Relaxed structures: AlAs/AlP on AlAs0.4375P0.5625(001)

Each layer is strained to the substrate's lattice, and an alloy is one quasirandom cell.

A superlattice of the two layers (Al12As6P6), relaxed in r2SCAN:
24
Lattice="3.9259 0 0 0 3.9259 0 0 0 33.4365" pbc="T T T"
Al 0 0 0.701
As 1.963 0 2.144
Al 1.963 1.963 3.589
As 0 1.963 5.034
Al 0 0 6.478
As 1.963 0 7.922
Al 1.963 1.963 9.365
As 0 1.963 10.808
Al 0 0 12.25
As 1.963 0 13.691
Al 1.963 1.963 15.131
As 0 1.963 16.573
Al 0 0 18.013
P 1.963 0 19.356
Al 1.963 1.963 20.698
P 0 1.963 22.039
Al 0 0 23.381
P 1.963 0 24.723
Al 1.963 1.963 26.066
P 0 1.963 27.41
Al 0 0 28.754
P 1.963 0 30.099
Al 1.963 1.963 31.445
P 0 1.963 32.788
